Relaxed structures from a DFT study of NH2NH adsorbed on Mo/N-terminated β-Mo2N(001)

They can include metastable forms and reference structures, such as a clean host or a free molecule. Learned potentials proposed many of the starting structures, and made any amorphous part.

A slab (H3Mo72N38), relaxed in rev-vdW-DF2 with the first 72 atoms held:
113
Lattice="12.0037 0 0 -3.0009 9.0027 0 0 0 25" pbc="T T F"
Mo 1.511 1.5 6
Mo 7.512 1.5 6
Mo -1.49 4.501 6
Mo 4.511 4.501 6
Mo 1.51 7.502 6
Mo 7.512 7.502 6
N 0.01 0 6.094
N 6.012 0 6.094
N 3.011 3.001 6.094
N 9.013 3.001 6.094
N 0.01 6.002 6.094
N 6.012 6.002 6.094
Mo 4.511 1.5 6.188
Mo 10.513 1.5 6.188
Mo 1.511 4.501 6.188
Mo 7.512 4.501 6.188
Mo -1.49 7.502 6.188
Mo 4.511 7.502 6.188
Mo 3.011 0 7.997
Mo 9.013 0 7.997
Mo 0.01 3.001 7.997
Mo 6.012 3.001 7.997
Mo 3.011 6.002 7.997
Mo 9.013 6.002 7.997
N 1.511 1.5 8.091
N 7.512 1.5 8.091
N -1.49 4.501 8.091
N 4.511 4.501 8.091
N 1.51 7.502 8.091
N 7.512 7.502 8.091
Mo 0.01 0 8.185
Mo 6.012 0 8.185
Mo 3.011 3.001 8.185
Mo 9.013 3.001 8.185
Mo 0.01 6.002 8.185
Mo 6.012 6.002 8.185
Mo 4.511 1.5 9.993
Mo 10.513 1.5 9.993
Mo 1.511 4.501 9.993
Mo 7.512 4.501 9.993
Mo -1.49 7.502 9.993
Mo 4.511 7.502 9.993
N 3.011 0 10.088
N 9.013 0 10.088
N 0.01 3.001 10.088
N 6.012 3.001 10.088
N 3.011 6.002 10.088
N 9.013 6.002 10.088
Mo 1.511 1.5 10.182
Mo 7.512 1.5 10.182
Mo -1.49 4.501 10.182
Mo 4.511 4.501 10.182
Mo 1.51 7.502 10.182
Mo 7.512 7.502 10.182
Mo 0.01 0 11.99
Mo 6.012 0 11.99
Mo 3.011 3.001 11.99
Mo 9.013 3.001 11.99
Mo 0.01 6.002 11.99
Mo 6.012 6.002 11.99
N 4.511 1.5 12.084
N 10.513 1.5 12.084
N 1.511 4.501 12.084
N 7.512 4.501 12.084
N -1.49 7.502 12.084
N 4.511 7.502 12.084
Mo 3.011 0 12.178
Mo 9.013 0 12.178
Mo 0.01 3.001 12.178
Mo 6.012 3.001 12.178
Mo 3.011 6.002 12.178
Mo 9.013 6.002 12.178
N -2.977 8.988 14.037
Mo 7.504 1.52 14.133
N 3.014 2.998 14.06
N 9.007 3.007 14.067
N 0.012 5.996 14.067
N 6.007 6.006 14.06
N 3.008 9.002 14.055
Mo 1.511 1.479 14.15
Mo 10.528 1.495 14.231
Mo 4.494 4.517 14.161
Mo 10.477 4.506 14.175
Mo 1.507 7.501 14.165
Mo 4.459 7.459 14.244
Mo 7.526 7.499 14.157
Mo 4.514 1.502 14.261
Mo 1.522 4.507 14.264
Mo 7.532 4.503 14.274
Mo -1.506 7.495 14.273
Mo 0.062 3.055 15.938
Mo 3.009 0.018 15.987
Mo 9.042 0.06 15.96
Mo 6.007 3.019 15.981
Mo 3.008 6.014 15.988
Mo 9.021 5.987 16.009
Mo 11.947 0.054 16.094
Mo 9.129 2.856 16.119
Mo 3.042 3.001 16.059
Mo 0 6.02 16.062
Mo 6.008 5.982 16.053
Mo 2.965 8.978 16.052
N 7.428 1.506 16.249
N 1.516 1.511 16.295
N -1.479 4.5 16.331
N 4.494 4.521 16.338
N 1.487 7.491 16.343
N 7.51 7.473 16.295
N 9.66 1.226 17.677
N 11.008 0.799 18.058
H 9.058 1.233 18.511
H -0.488 1.564 18.527
H 10.932 0.017 18.723

A slab (H3Mo72N38), relaxed in rev-vdW-DF2 with the first 72 atoms held:
113
Lattice="12.0037 0 0 -3.0009 9.0027 0 0 0 25" pbc="T T F"
Mo 1.511 1.5 6
Mo 7.512 1.5 6
Mo -1.49 4.501 6
Mo 4.511 4.501 6
Mo 1.51 7.502 6
Mo 7.512 7.502 6
N 0.01 0 6.094
N 6.012 0 6.094
N 3.011 3.001 6.094
N 9.013 3.001 6.094
N 0.01 6.002 6.094
N 6.012 6.002 6.094
Mo 4.511 1.5 6.188
Mo 10.513 1.5 6.188
Mo 1.511 4.501 6.188
Mo 7.512 4.501 6.188
Mo -1.49 7.502 6.188
Mo 4.511 7.502 6.188
Mo 3.011 0 7.997
Mo 9.013 0 7.997
Mo 0.01 3.001 7.997
Mo 6.012 3.001 7.997
Mo 3.011 6.002 7.997
Mo 9.013 6.002 7.997
N 1.511 1.5 8.091
N 7.512 1.5 8.091
N -1.49 4.501 8.091
N 4.511 4.501 8.091
N 1.51 7.502 8.091
N 7.512 7.502 8.091
Mo 0.01 0 8.185
Mo 6.012 0 8.185
Mo 3.011 3.001 8.185
Mo 9.013 3.001 8.185
Mo 0.01 6.002 8.185
Mo 6.012 6.002 8.185
Mo 4.511 1.5 9.993
Mo 10.513 1.5 9.993
Mo 1.511 4.501 9.993
Mo 7.512 4.501 9.993
Mo -1.49 7.502 9.993
Mo 4.511 7.502 9.993
N 3.011 0 10.088
N 9.013 0 10.088
N 0.01 3.001 10.088
N 6.012 3.001 10.088
N 3.011 6.002 10.088
N 9.013 6.002 10.088
Mo 1.511 1.5 10.182
Mo 7.512 1.5 10.182
Mo -1.49 4.501 10.182
Mo 4.511 4.501 10.182
Mo 1.51 7.502 10.182
Mo 7.512 7.502 10.182
Mo 0.01 0 11.99
Mo 6.012 0 11.99
Mo 3.011 3.001 11.99
Mo 9.013 3.001 11.99
Mo 0.01 6.002 11.99
Mo 6.012 6.002 11.99
N 4.511 1.5 12.084
N 10.513 1.5 12.084
N 1.511 4.501 12.084
N 7.512 4.501 12.084
N -1.49 7.502 12.084
N 4.511 7.502 12.084
Mo 3.011 0 12.178
Mo 9.013 0 12.178
Mo 0.01 3.001 12.178
Mo 6.012 3.001 12.178
Mo 3.011 6.002 12.178
Mo 9.013 6.002 12.178
N 3.005 3.008 14.034
N 3.009 9.001 14.048
N 0.012 0.002 14.06
N 9.013 2.998 14.062
N -0.003 6.015 14.066
N 6.021 5.993 14.064
Mo 1.515 1.507 14.158
Mo 7.516 1.507 14.164
Mo 1.509 4.503 14.249
Mo 4.502 4.493 14.165
Mo 10.495 4.52 14.16
Mo 1.475 7.524 14.172
Mo 7.513 7.498 14.161
Mo 4.52 1.486 14.256
Mo 10.526 1.502 14.269
Mo 7.536 4.512 14.262
Mo -1.507 7.491 14.264
Mo 4.517 7.48 14.253
Mo 5.944 2.921 16.017
Mo -0.013 3.031 15.984
Mo 3.012 5.986 15.994
Mo 9.014 6.004 15.99
Mo 3.088 8.898 16.033
Mo 6.023 8.992 15.985
Mo 3.126 0.143 16.077
Mo 3.025 2.938 16.083
Mo 9.032 2.978 16.059
Mo 0.038 5.995 16.062
Mo 6.02 6.002 16.062
Mo 9 8.978 16.06
N 1.426 1.512 16.281
N 7.53 1.474 16.314
N -1.506 4.521 16.336
N 4.503 4.515 16.3
N 1.517 7.49 16.339
N 7.507 7.485 16.342
N 3.731 1.751 17.725
N 5.082 2.218 18.043
H 5.63 1.485 18.517
H 3.177 1.688 18.589
H 5.015 3.025 18.68

A slab (H3Mo72N38), relaxed in rev-vdW-DF2 with the first 72 atoms held:
113
Lattice="12.0037 0 0 -3.0009 9.0027 0 0 0 25" pbc="T T F"
Mo 1.511 1.5 6
Mo 7.512 1.5 6
Mo -1.49 4.501 6
Mo 4.511 4.501 6
Mo 1.51 7.502 6
Mo 7.512 7.502 6
N 0.01 0 6.094
N 6.012 0 6.094
N 3.011 3.001 6.094
N 9.013 3.001 6.094
N 0.01 6.002 6.094
N 6.012 6.002 6.094
Mo 4.511 1.5 6.188
Mo 10.513 1.5 6.188
Mo 1.511 4.501 6.188
Mo 7.512 4.501 6.188
Mo -1.49 7.502 6.188
Mo 4.511 7.502 6.188
Mo 3.011 0 7.997
Mo 9.013 0 7.997
Mo 0.01 3.001 7.997
Mo 6.012 3.001 7.997
Mo 3.011 6.002 7.997
Mo 9.013 6.002 7.997
N 1.511 1.5 8.091
N 7.512 1.5 8.091
N -1.49 4.501 8.091
N 4.511 4.501 8.091
N 1.51 7.502 8.091
N 7.512 7.502 8.091
Mo 0.01 0 8.185
Mo 6.012 0 8.185
Mo 3.011 3.001 8.185
Mo 9.013 3.001 8.185
Mo 0.01 6.002 8.185
Mo 6.012 6.002 8.185
Mo 4.511 1.5 9.993
Mo 10.513 1.5 9.993
Mo 1.511 4.501 9.993
Mo 7.512 4.501 9.993
Mo -1.49 7.502 9.993
Mo 4.511 7.502 9.993
N 3.011 0 10.088
N 9.013 0 10.088
N 0.01 3.001 10.088
N 6.012 3.001 10.088
N 3.011 6.002 10.088
N 9.013 6.002 10.088
Mo 1.511 1.5 10.182
Mo 7.512 1.5 10.182
Mo -1.49 4.501 10.182
Mo 4.511 4.501 10.182
Mo 1.51 7.502 10.182
Mo 7.512 7.502 10.182
Mo 0.01 0 11.99
Mo 6.012 0 11.99
Mo 3.011 3.001 11.99
Mo 9.013 3.001 11.99
Mo 0.01 6.002 11.99
Mo 6.012 6.002 11.99
N 4.511 1.5 12.084
N 10.513 1.5 12.084
N 1.511 4.501 12.084
N 7.512 4.501 12.084
N -1.49 7.502 12.084
N 4.511 7.502 12.084
Mo 3.011 0 12.178
Mo 9.013 0 12.178
Mo 0.01 3.001 12.178
Mo 6.012 3.001 12.178
Mo 3.011 6.002 12.178
Mo 9.013 6.002 12.178
N 6.012 0.013 14.034
N 0.01 0 14.062
N 3.005 3.012 14.064
N 9.021 3.001 14.065
N 0.013 6.005 14.054
N 6.011 6.002 14.057
Mo 1.515 7.518 14.134
Mo 1.5 1.512 14.157
Mo 7.491 1.491 14.16
Mo -1.488 4.501 14.162
Mo 4.507 4.503 14.17
Mo 7.508 7.509 14.161
Mo 4.518 1.5 14.256
Mo 10.51 1.491 14.271
Mo 1.501 4.493 14.265
Mo 7.505 4.476 14.258
Mo -1.474 7.512 14.257
Mo 4.514 7.5 14.268
Mo 3.008 0.011 15.971
Mo 9.039 0.001 15.977
Mo 0.012 2.998 15.982
Mo 6.021 3.005 15.987
Mo 6.069 5.948 16.046
Mo -0.034 5.967 16.05
Mo 9.017 6.007 15.978
Mo 3.032 6.051 16.006
Mo 3.021 2.979 16.058
Mo 9.018 3.007 16.064
Mo 3.069 8.929 16.137
Mo -2.973 8.982 16.059
N 1.442 7.498 16.238
N 1.502 1.503 16.33
N 7.519 1.506 16.297
N 4.515 4.495 16.331
N 10.496 4.486 16.34
N 7.519 7.496 16.332
N 3.552 8.194 17.978
N 3.303 6.784 18.145
H 4.099 6.314 18.596
H 2.465 6.631 18.724
H 4.064 8.584 18.774
